Relaxed structures from a DFT study of the I2 stacking fault on (0001) in a random wurtzite Al0.917Y0.083N alloy

They can include metastable forms and reference structures, such as a clean host or a free molecule. Learned potentials proposed many of the starting structures, and made any amorphous part.

The alloy (Al66N72Y6), relaxed in r2SCAN:
144
Lattice="9.5096 -5.4904 0 0 10.9807 0 0 1.8301 15.1646" pbc="T T T"
Al 4.72 0.918 0.223
Y 6.331 3.692 0.172
Al 8.015 -4.557 0.329
Al 6.383 -1.872 0.287
Al 7.927 0.846 0.33
Al 1.604 0.915 0.264
Al 0.008 3.64 0.265
Al 3.08 3.69 0.275
Al 1.558 6.399 0.284
Al 4.667 6.437 0.299
Al 3.115 9.122 0.252
Al 0.068 9.18 0.277
N 6.529 -1.966 2.134
N 4.73 1.192 2.074
N 2.951 9.028 2.119
N 1.615 0.907 2.177
N 0.06 3.612 2.169
N 3.152 3.718 2.186
N 9.476 3.677 2.188
N 1.561 6.369 2.198
N 4.727 6.418 2.209
N 7.99 6.37 2.23
N 7.905 0.902 2.326
N 6.338 3.768 2.373
Al 7.997 -1.046 2.774
Y 4.75 -0.89 2.772
Al 0.043 1.805 2.805
Al 3.144 1.919 2.776
Al 6.266 1.954 2.804
Al 1.573 4.562 2.783
Al 3.128 7.29 2.79
Al 6.384 7.252 2.772
Al 0.052 7.364 2.789
Al 1.544 10.063 2.787
Al 4.714 4.62 2.854
Al 7.945 4.588 2.855
N 7.927 -1.24 4.64
N 0.043 1.767 4.713
N 3.126 1.864 4.69
N 6.081 1.979 4.66
N 1.563 4.545 4.68
N 7.943 4.569 4.742
N 6.34 7.254 4.709
N 3.24 7.355 4.7
N 0.233 7.465 4.697
N 1.663 10.111 4.695
N 4.692 4.63 4.757
N 4.791 -0.891 4.994
Y 7.878 0.872 5.173
Al 1.69 6.378 5.229
Al 1.618 0.919 5.32
Al 0.023 3.568 5.312
Al 3.152 3.672 5.332
Al 6.288 3.734 5.304
Al 4.766 6.417 5.336
Al 7.953 6.391 5.3
Al 0.076 9.258 5.304
Al 6.35 -1.946 5.387
Al 4.669 0.997 5.374
Al 3.174 9.147 5.38
N 1.78 6.213 7.067
N 9.499 -1.849 7.233
N 1.644 0.944 7.232
N 4.711 1.002 7.243
N 3.198 3.644 7.249
N 6.356 3.698 7.233
N 7.97 6.423 7.194
N 0.038 9.4 7.18
N 6.326 -1.905 7.302
N 4.805 6.415 7.27
N 3.166 9.118 7.288
N 7.7 0.786 7.363
Al 4.77 -0.827 7.737
Al 0.043 1.805 7.809
Al 1.604 4.501 7.816
Al 7.936 4.634 7.83
Al 3.157 7.238 7.754
Al 6.426 7.257 7.824
Al 7.877 -0.991 7.909
Al 3.172 1.863 7.874
Al 6.269 1.88 7.877
Al 4.764 4.588 7.853
Y 0.057 7.312 7.862
Al 1.633 10.126 7.864
N 2.837 7.164 9.628
N 4.776 -0.618 9.663
N 0.094 1.765 9.711
N 6.579 7.171 9.723
N 7.89 -0.96 9.835
N 3.165 1.891 9.787
N 6.324 1.965 9.778
N 1.499 4.523 9.751
N 4.737 4.625 9.793
N 7.967 4.552 9.777
N 1.633 10.038 9.792
N 9.425 1.793 10.048
Y 4.687 8.224 10.134
Al 8.062 -2.829 10.329
Al 6.347 0.157 10.341
Al 3.054 5.436 10.349
Al 3.186 0.08 10.384
Al 1.583 2.728 10.381
Al 4.731 2.798 10.403
Al 6.391 5.446 10.419
Al 0.048 10.947 10.372
Al 9.462 -0.049 10.471
Al 7.899 2.776 10.457
Al 1.501 8.205 10.463
N 8.193 -2.882 12.195
N 3.195 0.004 12.32
N 6.339 0.282 12.252
N 1.63 2.723 12.301
N 4.719 2.792 12.322
N 3.078 5.458 12.266
N 4.52 8.145 12.306
N 0.073 10.925 12.289
N 9.48 -0.042 12.377
N 7.932 2.804 12.354
N 6.336 5.502 12.414
N 1.533 8.227 12.369
Y 6.383 -1.839 12.838
Al 1.611 0.912 12.91
Al 4.74 0.982 12.943
Al 7.942 0.992 12.94
Al 0.082 3.617 12.933
Al 6.333 3.608 12.922
Al 3.147 3.673 12.909
Al 1.541 6.398 12.939
Al 4.606 6.389 12.891
Al 8.063 6.382 12.882
Al 3.087 9.146 12.942
Al 9.498 3.663 12.964
N 8.173 6.538 14.749
N 1.62 0.935 14.812
N 6.354 3.402 14.779
N 0.039 3.673 14.843
N 3.152 3.691 14.811
N 1.523 6.419 14.841
N 4.489 6.528 14.76
N 3.11 9.169 14.839
N 4.74 0.871 14.913
N 7.947 0.88 14.856
N 9.479 3.669 14.893
N 6.348 9.085 15.022

The alloy (Al66N72Y6), relaxed in r2SCAN:
144
Lattice="9.5096 -5.4904 0 0 10.9807 0 1.5849 -0.9151 15.1687" pbc="T T T"
Al 4.724 0.918 0.213
Y 6.336 3.684 0.164
Al 3.114 9.113 0.247
Al 8.019 -4.551 0.332
Al 6.385 -1.877 0.29
Al 9.523 -1.853 0.267
Al 7.932 0.84 0.327
Al 1.602 0.924 0.258
Al 3.072 3.687 0.282
Al 1.556 6.395 0.28
Al 4.657 6.436 0.306
Al 0.071 9.181 0.275
N 6.53 -1.963 2.135
N 4.728 1.206 2.061
N 2.944 9.019 2.111
N 7.99 -4.605 2.231
N 9.573 -1.876 2.169
N 1.606 0.915 2.17
N 3.14 3.72 2.199
N 9.471 3.678 2.192
N 1.56 6.368 2.187
N 4.722 6.42 2.214
N 7.904 0.909 2.323
N 6.334 3.771 2.374
Y 4.742 -0.882 2.74
Al 9.545 -3.68 2.814
Al 7.999 -1.038 2.767
Al 3.139 1.914 2.774
Al 9.569 1.871 2.787
Al 6.258 1.957 2.808
Al 1.565 4.575 2.796
Al 3.122 7.287 2.798
Al 6.381 7.256 2.771
Al 1.545 10.068 2.771
Al 4.71 4.621 2.854
Al 7.937 4.595 2.857
N 7.935 -1.221 4.627
N 9.534 -3.715 4.725
N 1.669 -0.86 4.672
N 3.118 1.845 4.687
N 6.065 1.976 4.668
N 9.761 1.969 4.695
N 1.552 4.572 4.698
N 6.335 7.266 4.707
N 3.241 7.351 4.703
N 4.681 4.626 4.763
N 7.93 4.578 4.751
N 4.781 -0.884 4.945
Y 7.883 0.891 5.163
Al 7.931 -4.575 5.325
Al 6.345 -1.912 5.343
Al 9.526 -1.909 5.32
Al 1.596 0.921 5.321
Al 3.125 3.653 5.296
Al 6.276 3.727 5.307
Al 9.598 3.768 5.254
Al 1.711 6.397 5.293
Al 4.768 6.419 5.338
Al 3.182 -1.832 5.36
Al 4.662 0.975 5.396
N 9.578 3.924 7.098
N 7.911 -4.534 7.249
N 6.343 -1.822 7.228
N 9.49 -1.825 7.238
N 1.588 0.951 7.238
N 3.128 3.593 7.18
N 1.832 6.27 7.171
N 7.721 0.846 7.346
N 4.698 0.958 7.297
N 6.336 3.689 7.252
N 4.827 6.395 7.269
N 3.18 9.122 7.256
Al 7.981 4.607 7.75
Al 9.501 -3.655 7.845
Al 6.361 -3.587 7.817
Al 1.651 -0.859 7.813
Al 4.766 -0.895 7.808
Al 1.603 4.515 7.827
Al 4.661 4.528 7.754
Al 7.888 -0.931 7.878
Al 3.129 1.833 7.869
Al 6.266 1.863 7.91
Y 9.567 1.882 7.876
Al 3.264 7.294 7.86
N 4.447 4.405 9.638
N 6.363 -3.401 9.712
N 8.177 4.403 9.664
N 1.689 9.999 9.716
N 9.476 -3.686 9.779
N 4.772 -0.867 9.751
N 7.941 -0.836 9.782
N 3.089 1.776 9.782
N 6.32 1.89 9.845
N 1.506 4.541 9.76
N 3.218 7.293 9.788
N 9.568 1.809 10.079
Y 6.281 5.435 10.159
Al 9.646 -5.567 10.296
Al 4.773 -2.669 10.386
Al 7.938 -2.624 10.368
Al 3.193 -0.023 10.373
Al 6.338 0.035 10.389
Al 1.54 2.72 10.394
Al 4.641 2.69 10.38
Al 3.068 5.445 10.371
Al 9.516 -0.019 10.464
Al 7.97 2.714 10.498
Al 1.668 8.216 10.46
N 9.774 -5.626 12.169
N 4.782 -2.743 12.322
N 7.929 -2.5 12.273
N 3.229 -0.026 12.297
N 6.32 0.031 12.316
N 1.554 2.723 12.316
N 4.663 2.708 12.288
N 6.097 5.381 12.325
N 3.097 5.466 12.304
N 9.544 0 12.359
N 1.692 8.193 12.355
N 7.912 2.77 12.473
Al 3.218 -1.824 12.939
Al 6.332 -1.778 12.947
Al 7.941 0.843 12.917
Al 1.672 0.883 12.898
Al 4.745 0.921 12.909
Al 6.18 3.636 12.929
Al 9.662 3.645 12.898
Al 3.12 3.652 12.923
Al 4.653 6.389 12.92
Y 7.96 6.366 12.863
Al 9.531 -1.786 12.955
Al 1.58 6.397 12.962
N 3.212 -1.802 14.831
N 7.948 0.645 14.773
N 1.623 0.936 14.819
N 4.741 0.945 14.811
N 3.104 3.674 14.829
N 6.07 3.779 14.792
N 9.761 3.802 14.761
N 4.684 6.417 14.823
N 6.326 -1.879 14.919
N 9.536 -1.879 14.866
N 1.556 6.411 14.893
N 7.929 6.334 15.04

The alloy (Al66N72Y6), relaxed in r2SCAN:
144
Lattice="9.5096 -5.4904 0 0 10.9807 0 -1.5849 -0.9151 15.1589" pbc="T T T"
Al 4.726 0.922 0.216
Y 6.33 3.678 0.176
Al 8.012 -4.551 0.328
Al 6.391 -1.875 0.283
Al 7.933 0.841 0.33
Al 1.604 0.921 0.264
Al 0.012 3.637 0.275
Al 3.079 3.684 0.288
Al 1.554 6.391 0.292
Al 4.662 6.434 0.303
Al 3.114 9.116 0.253
Al 0.064 9.177 0.282
N 2.951 -1.954 2.123
N 6.536 -1.97 2.124
N 4.729 1.209 2.062
N 7.988 -4.606 2.225
N 1.614 0.918 2.175
N 0.065 3.615 2.182
N 3.145 3.721 2.205
N 1.559 6.369 2.206
N 4.724 6.418 2.213
N -0.034 9.164 2.197
N 7.907 0.905 2.326
N 6.338 3.768 2.38
Y 4.757 -0.881 2.741
Al 6.382 -3.727 2.771
Al 7.994 -1.044 2.768
Al 1.544 -0.908 2.777
Al 0.036 1.803 2.809
Al 3.143 1.92 2.787
Al 6.264 1.95 2.804
Al 1.572 4.572 2.809
Al 3.125 7.291 2.8
Al 0.058 7.363 2.805
Al 4.713 4.621 2.858
Al 7.944 4.596 2.852
N 7.911 -1.236 4.624
N 6.328 -3.724 4.702
N 1.655 -0.846 4.676
N 0.022 1.762 4.714
N 3.121 1.864 4.708
N 6.07 1.96 4.654
N 1.559 4.565 4.724
N 7.94 4.579 4.737
N 3.238 7.36 4.711
N 0.243 7.461 4.728
N 4.694 4.623 4.764
N 4.788 -0.883 4.952
Y 7.874 0.868 5.172
Al 7.924 -4.581 5.321
Al 3.169 -1.803 5.344
Al 1.599 0.935 5.333
Al -0.004 3.562 5.29
Al 3.154 3.669 5.341
Al 6.3 3.712 5.275
Al 1.714 6.398 5.299
Al 4.763 6.415 5.339
Al 0.081 9.272 5.283
Al 6.333 -1.94 5.373
Al 4.664 0.979 5.395
N 0.054 9.433 7.14
N 7.896 -4.544 7.233
N 3.145 -1.785 7.226
N -0.062 3.627 7.182
N 6.4 3.632 7.186
N 1.842 6.266 7.188
N 6.303 -1.895 7.277
N 1.604 0.995 7.256
N 4.702 0.972 7.287
N 3.194 3.651 7.264
N 4.795 6.39 7.265
N 7.719 0.772 7.359
Al 1.534 4.473 7.75
Al 4.752 -0.874 7.793
Al 1.619 -0.81 7.848
Al -0.03 1.82 7.836
Al 4.837 4.53 7.783
Al 7.947 4.621 7.784
Y 0.049 7.352 7.836
Al 3.257 7.394 7.794
Al 6.335 -3.681 7.879
Al 7.861 -1.004 7.896
Al 6.284 1.832 7.902
Al 3.163 1.869 7.897
N 1.276 4.401 9.636
N 4.768 -0.807 9.721
N 4.992 4.436 9.692
N 8.025 4.499 9.7
N 3.194 7.608 9.695
N 6.309 -3.69 9.804
N 7.857 -0.979 9.811
N 1.601 -0.864 9.773
N -0.073 1.763 9.758
N 6.375 1.827 9.829
N 3.161 1.881 9.823
N 0.069 7.282 10.031
Y 3.097 5.463 10.145
Al 4.776 -2.591 10.341
Al 6.477 5.413 10.306
Al 7.891 -2.789 10.41
Al 0.012 -0.03 10.37
Al 3.178 0.038 10.384
Al 6.347 0.012 10.382
Al 1.477 2.68 10.363
Al 4.807 2.719 10.437
Al 7.965 2.718 10.445
Al -0.097 5.416 10.444
Al 1.623 8.322 10.457
N 4.762 -2.466 12.25
N 6.603 5.359 12.178
N 7.901 -2.776 12.326
N 0.051 -0.031 12.294
N 3.152 0.038 12.307
N 6.373 0.036 12.295
N 1.496 2.702 12.275
N 7.986 2.701 12.344
N 2.925 5.39 12.315
N 4.752 2.765 12.424
N -0.072 5.441 12.361
N 1.631 8.25 12.374
Y 4.788 6.393 12.832
Al 8.009 -4.611 12.906
Al 6.369 -1.76 12.923
Al 1.574 0.917 12.899
Al 4.773 0.855 12.893
Al -0.043 3.634 12.942
Al 3.017 3.637 12.903
Al 6.471 3.651 12.899
Al 1.484 6.388 12.936
Al 0.029 9.149 12.932
Al 3.173 -1.76 12.961
Al 7.915 0.907 12.959
N 6.372 -1.87 14.843
N 0.033 -1.807 14.827
N 4.782 0.645 14.752
N -1.547 0.933 14.824
N 1.572 0.943 14.802
N -0.061 3.664 14.844
N 2.904 3.776 14.771
N 6.579 3.797 14.762
N 1.515 6.415 14.836
N 3.162 -1.873 14.924
N 7.893 0.918 14.889
N 4.758 6.339 15.013

The alloy (Al66N72Y6), relaxed in r2SCAN:
144
Lattice="9.5096 -5.4904 0 0 10.9807 0 1.5849 0.9151 15.1789" pbc="T T T"
Al 4.733 0.915 0.211
Y 6.358 3.663 0.234
Al 8.012 -4.544 0.31
Al 6.385 -1.88 0.288
Al 9.528 -1.852 0.279
Al 7.933 0.834 0.318
Al 1.607 0.926 0.252
Al 3.109 3.693 0.276
Al 1.565 6.397 0.292
Al 4.678 6.434 0.308
Al 3.101 9.116 0.257
Al 0.06 9.187 0.268
N 6.533 -1.965 2.138
N 4.739 1.206 2.057
N 2.938 9.025 2.12
N 9.574 -1.874 2.176
N 1.614 0.917 2.166
N 3.162 3.723 2.196
N 9.467 3.682 2.181
N 1.567 6.372 2.201
N 4.731 6.421 2.218
N 7.99 6.379 2.222
N 7.908 0.905 2.318
N 6.34 3.767 2.417
Y 4.745 -0.883 2.74
Al 9.549 -3.679 2.808
Al 8 -1.041 2.776
Al 3.149 1.918 2.773
Al 6.267 1.942 2.819
Al 9.567 1.877 2.783
Al 1.577 4.568 2.787
Al 3.132 7.292 2.801
Al 6.385 7.256 2.783
Al 1.535 10.072 2.775
Al 4.716 4.63 2.874
Al 7.949 4.604 2.864
N 7.935 -1.23 4.64
N 9.543 -3.712 4.719
N 3.129 1.849 4.69
N 6.074 1.954 4.667
N 9.755 1.98 4.69
N 1.568 4.557 4.688
N 7.941 4.583 4.747
N 6.335 7.258 4.728
N 3.252 7.358 4.71
N 1.649 10.127 4.676
N 4.696 4.634 4.783
N 4.782 -0.896 4.95
Y 7.893 0.88 5.177
Al 1.706 6.393 5.247
Al 9.539 -1.91 5.322
Al 1.603 0.928 5.321
Al 3.149 3.657 5.316
Al 6.296 3.712 5.288
Al 9.585 3.774 5.288
Al 7.947 6.404 5.324
Al 6.344 -1.924 5.367
Al 4.667 0.964 5.393
Al 4.767 6.421 5.378
Al 3.162 9.166 5.352
N 9.53 3.924 7.148
N 1.825 6.259 7.092
N 9.525 -1.819 7.25
N 1.605 0.97 7.236
N 3.192 3.604 7.211
N 6.375 3.629 7.204
N 7.947 6.445 7.23
N 3.12 9.166 7.24
N 6.333 -1.857 7.265
N 4.705 0.934 7.285
N 7.744 0.794 7.356
N 4.811 6.403 7.362
Al 9.53 -3.645 7.844
Al 4.732 -0.913 7.792
Al 1.662 4.539 7.802
Al 4.778 4.48 7.792
Al 7.918 4.621 7.794
Al 3.172 7.341 7.79
Al 6.422 7.349 7.849
Al 1.581 10.16 7.85
Al 7.898 -0.974 7.9
Al 3.161 1.833 7.871
Al 6.279 1.804 7.895
Y 9.585 1.854 7.86
N 4.695 -0.923 9.716
N 4.777 4.286 9.663
N 7.912 4.529 9.711
N 1.643 4.618 9.719
N 6.575 7.444 9.729
N 2.876 7.465 9.652
N 9.546 -3.64 9.763
N 7.952 -0.933 9.812
N 3.143 1.796 9.772
N 6.326 1.756 9.805
N 1.505 10.115 9.768
N 9.438 1.827 10.043
Y 4.72 6.398 10.228
Al 6.304 -1.76 10.327
Al 9.587 -1.795 10.321
Al 7.995 6.348 10.309
Al 3.07 9.21 10.343
Al 1.576 0.935 10.364
Al 4.723 0.895 10.37
Al 7.885 0.86 10.433
Al 3.174 3.601 10.353
Al 6.364 3.563 10.356
Al 9.478 3.673 10.447
Al 1.528 6.423 10.454
N 6.079 -1.709 12.224
N 9.749 -1.705 12.212
N 7.931 6.133 12.212
N 7.89 0.818 12.342
N 4.716 0.944 12.303
N 1.6 0.954 12.265
N 6.352 3.604 12.297
N 3.227 3.693 12.278
N 3.086 9.177 12.288
N 9.508 3.638 12.36
N 1.622 6.435 12.357
N 4.725 6.428 12.429
Y 7.915 -2.75 12.819
Al 3.15 0.022 12.896
Al 6.256 0.018 12.943
Al 9.56 0.026 12.926
Al 7.936 2.65 12.885
Al 1.671 2.779 12.892
Al 4.757 2.754 12.893
Al 6.284 5.438 12.889
Al 9.583 5.469 12.876
Al 4.647 8.266 12.923
Al 3.169 5.496 12.964
Al 1.567 8.241 12.955
N 3.197 0.024 14.81
N 7.954 2.482 14.763
N 1.63 2.772 14.822
N 4.75 2.775 14.808
N 6.138 5.602 14.781
N 9.739 5.629 14.753
N 4.7 8.25 14.837
N 6.314 -0.053 14.928
N 9.538 -0.051 14.855
N 3.122 5.496 14.869
N 1.563 8.24 14.898
N 7.927 8.176 15.022

The alloy (Al66N72Y6), relaxed in r2SCAN:
144
Lattice="9.5096 -5.4904 0 0 10.9807 0 -1.5849 0.9151 15.1738" pbc="T T T"
Al 4.735 0.918 0.204
Y 6.345 3.695 0.187
Al 3.115 9.112 0.249
Al 8.026 -4.557 0.322
Al 6.383 -1.878 0.31
Al 7.929 0.842 0.318
Al 1.607 0.925 0.263
Al 0.012 3.643 0.268
Al 3.082 3.687 0.286
Al 1.565 6.395 0.287
Al 4.661 6.425 0.328
Al 0.079 9.175 0.287
N 4.737 1.204 2.05
N 2.946 9.019 2.116
N 7.994 -4.604 2.229
N 6.526 -1.961 2.154
N 1.614 0.914 2.175
N 0.065 3.617 2.168
N 3.152 3.718 2.203
N 1.569 6.37 2.199
N 4.723 6.416 2.231
N -0.034 9.167 2.196
N 7.907 0.907 2.321
N 6.337 3.77 2.382
Al 8.001 -1.042 2.774
Y 4.741 -0.878 2.753
Al 0.041 1.811 2.81
Al 3.149 1.914 2.775
Al 6.262 1.951 2.803
Al 1.575 4.568 2.792
Al 3.131 7.29 2.812
Al 6.383 7.252 2.781
Al 0.062 7.365 2.79
Al 1.542 10.068 2.78
Al 4.713 4.622 2.872
Al 7.946 4.598 2.855
N 7.938 -1.234 4.636
N 1.653 -0.858 4.682
N 0.034 1.779 4.715
N 3.132 1.845 4.691
N 6.062 1.962 4.657
N 1.569 4.558 4.69
N 7.934 4.581 4.738
N 6.333 7.255 4.728
N 3.25 7.357 4.723
N 0.249 7.468 4.702
N 4.695 4.629 4.785
N 4.782 -0.897 4.959
Y 7.883 0.882 5.148
Al 7.947 -4.577 5.32
Al 1.604 0.928 5.316
Al 0.031 3.581 5.318
Al 3.146 3.651 5.318
Al 6.297 3.712 5.294
Al 1.708 6.387 5.262
Al 0.068 9.269 5.285
Al 6.347 -1.926 5.364
Al 3.165 -1.816 5.367
Al 4.667 0.962 5.403
Al 4.768 6.415 5.38
N 1.828 6.252 7.113
N 0.004 9.431 7.146
N 7.948 -4.526 7.223
N 1.605 0.974 7.224
N 3.182 3.593 7.214
N 6.378 3.633 7.211
N 0.02 3.675 7.235
N 6.343 -1.853 7.259
N 7.731 0.807 7.319
N 4.704 0.923 7.3
N 3.122 9.164 7.26
N 4.813 6.392 7.368
Al 6.422 -3.627 7.842
Al 4.75 -0.929 7.814
Al 1.569 -0.81 7.836
Al 0.025 1.853 7.836
Al 1.654 4.528 7.82
Al 4.768 4.462 7.784
Al 7.908 4.647 7.815
Al 3.178 7.334 7.804
Y 0.059 7.354 7.823
Al 7.914 -0.954 7.87
Al 3.156 1.82 7.88
Al 6.279 1.805 7.894
N 4.755 4.239 9.649
N 6.565 -3.525 9.712
N 1.483 -0.85 9.736
N 0.054 1.869 9.747
N 2.909 7.449 9.673
N 4.744 -0.969 9.756
N 8.005 -0.87 9.76
N 3.143 1.757 9.785
N 6.33 1.758 9.805
N 1.627 4.595 9.752
N 7.883 4.598 9.751
N -0.063 7.366 10.004
Y 4.745 6.333 10.209
Al 8.004 -4.533 10.34
Al 6.44 -1.759 10.327
Al 3.04 9.223 10.301
Al 1.562 0.927 10.385
Al 4.737 0.853 10.361
Al 7.909 0.911 10.435
Al 3.157 3.561 10.363
Al 6.356 3.564 10.362
Al 0.039 3.686 10.356
Al 1.514 6.427 10.416
Al -0.056 9.203 10.437
N 7.959 -4.539 12.249
N 6.556 -1.711 12.222
N 2.915 9.267 12.206
N 4.738 0.834 12.28
N 1.553 0.952 12.312
N 3.166 3.601 12.296
N 6.354 3.607 12.296
N 0.056 3.695 12.279
N 1.564 6.415 12.301
N -0.08 9.202 12.349
N 7.925 0.941 12.356
N 4.754 6.107 12.428
Al 8.007 -2.711 12.881
Al -0.009 0.035 12.923
Al 3.102 0.023 12.914
Al 6.378 0.027 12.924
Al 4.768 2.657 12.854
Al 1.577 2.756 12.904
Al 3.075 5.427 12.912
Al 6.446 5.442 12.887
Al -0.013 5.503 12.924
Y 4.738 8.239 12.894
Al 1.482 8.256 12.895
Al 7.908 2.741 12.955
N 4.785 2.496 14.739
N 0.04 0.028 14.827
N -1.541 2.771 14.816
N 1.574 2.774 14.812
N -0.056 5.503 14.838
N 2.909 5.605 14.789
N 6.609 5.612 14.765
N 1.534 8.24 14.814
N 3.158 -0.054 14.905
N 6.353 -0.049 14.855
N 7.903 2.746 14.898
N 4.756 8.167 15.074

The alloy (Al66N72Y6), relaxed in r2SCAN:
144
Lattice="9.5096 -5.4904 0 0 10.9807 0 0 -1.8301 15.1779" pbc="T T T"
Al 4.722 0.926 0.228
Y 6.327 3.679 0.214
Al 8.021 -4.558 0.332
Al 6.385 -1.877 0.296
Al 7.917 0.839 0.317
Al 1.605 0.926 0.263
Al 0.014 3.649 0.264
Al 3.093 3.704 0.253
Al 1.547 6.394 0.3
Al 4.666 6.429 0.317
Al 3.101 9.107 0.256
Al 0.054 9.181 0.271
N 6.535 -1.965 2.142
N 4.734 1.215 2.069
N 2.936 9.019 2.122
N 7.996 -4.607 2.235
N 1.615 0.916 2.173
N 0.067 3.621 2.163
N 3.16 3.73 2.179
N 9.466 3.68 2.184
N 1.558 6.368 2.207
N 4.725 6.413 2.224
N 7.901 0.905 2.321
N 6.336 3.771 2.403
Y 4.743 -0.882 2.729
Al 6.384 -3.729 2.779
Al 8.002 -1.043 2.772
Al 1.535 -0.912 2.779
Al 0.042 1.814 2.808
Al 3.146 1.925 2.773
Al 6.263 1.95 2.82
Al 1.577 4.568 2.788
Al 3.127 7.288 2.803
Al 0.054 7.369 2.788
Al 4.713 4.627 2.881
Al 7.946 4.598 2.866
N 7.938 -1.237 4.631
N 6.334 -3.728 4.726
N 1.649 -0.857 4.68
N 0.036 1.779 4.715
N 3.131 1.854 4.69
N 6.072 1.962 4.673
N 1.571 4.555 4.686
N 3.25 7.356 4.713
N 0.246 7.473 4.698
N 4.695 4.63 4.79
N 7.939 4.579 4.75
N 4.785 -0.898 4.937
Y 7.892 0.874 5.156
Al 1.705 6.389 5.249
Al 7.949 -4.577 5.32
Al 1.608 0.928 5.314
Al 0.031 3.581 5.316
Al 3.147 3.657 5.328
Al 6.298 3.714 5.304
Al 0.073 9.267 5.3
Al 6.346 -1.927 5.359
Al 3.167 -1.814 5.351
Al 4.666 0.958 5.388
Al 4.765 6.419 5.379
N 1.822 6.249 7.094
N 7.957 -4.53 7.223
N 3.13 -1.815 7.243
N 1.617 0.968 7.221
N 3.188 3.603 7.228
N 6.378 3.635 7.225
N 0.015 3.676 7.234
N 0.017 9.423 7.169
N 6.34 -1.863 7.255
N 7.747 0.788 7.327
N 4.704 0.916 7.281
N 4.804 6.403 7.366
Al 6.425 -3.639 7.839
Al 4.751 -0.932 7.808
Al 1.594 -0.815 7.848
Al 0.041 1.855 7.822
Al 1.645 4.534 7.818
Al 4.773 4.484 7.804
Al 7.917 4.645 7.823
Y 0.068 7.341 7.847
Al 3.159 7.341 7.785
Al 7.901 -0.973 7.891
Al 3.168 1.823 7.872
Al 6.282 1.786 7.867
N 2.839 7.468 9.645
N 6.575 -3.56 9.707
N 4.743 -0.971 9.748
N 0.094 1.881 9.72
N 4.764 4.298 9.681
N 1.599 4.615 9.748
N 7.956 -0.916 9.802
N 1.534 -0.849 9.762
N 6.325 1.726 9.756
N 3.168 1.783 9.774
N 7.9 4.594 9.764
N 9.416 1.863 10.029
Y 4.686 6.425 10.214
Al 8.06 -4.518 10.319
Al 3.088 -1.774 10.347
Al 6.355 3.517 10.311
Al 3.148 3.598 10.337
Al 6.379 -1.821 10.362
Al 1.597 0.942 10.377
Al 4.745 0.861 10.359
Al 7.883 0.877 10.432
Al 0.029 3.681 10.367
Al 9.488 3.715 10.419
Al 1.486 6.427 10.455
N 8.174 -4.445 12.21
N 6.347 3.371 12.212
N 3.141 3.68 12.244
N 6.323 -1.9 12.283
N 3.139 -1.799 12.293
N 4.749 0.851 12.294
N 1.64 0.954 12.295
N 0.03 3.706 12.297
N 0.019 9.214 12.305
N 7.902 0.846 12.36
N 1.523 6.415 12.36
N 4.532 6.505 12.422
Al 4.681 2.694 12.832
Al 7.982 -2.707 12.893
Al 6.331 -0.093 12.887
Al 0.094 0.047 12.913
Al 3.165 0.009 12.9
Al 8.003 2.693 12.86
Al 1.582 2.769 12.903
Y 6.387 5.449 12.888
Al 1.574 8.26 12.913
Al 4.693 -2.71 12.968
Al 9.483 -0.006 12.962
Al 3.073 5.484 12.954
N 4.521 2.876 14.724
N 8.147 2.873 14.749
N 7.944 -2.79 14.834
N 6.35 -0.257 14.764
N 0.04 0.03 14.837
N 3.157 0.033 14.812
N 1.529 2.767 14.824
N 1.612 8.26 14.822
N 9.473 -0.001 14.903
N 3.097 5.478 14.86
N 4.731 -2.779 14.955
N 6.347 5.419 15.072
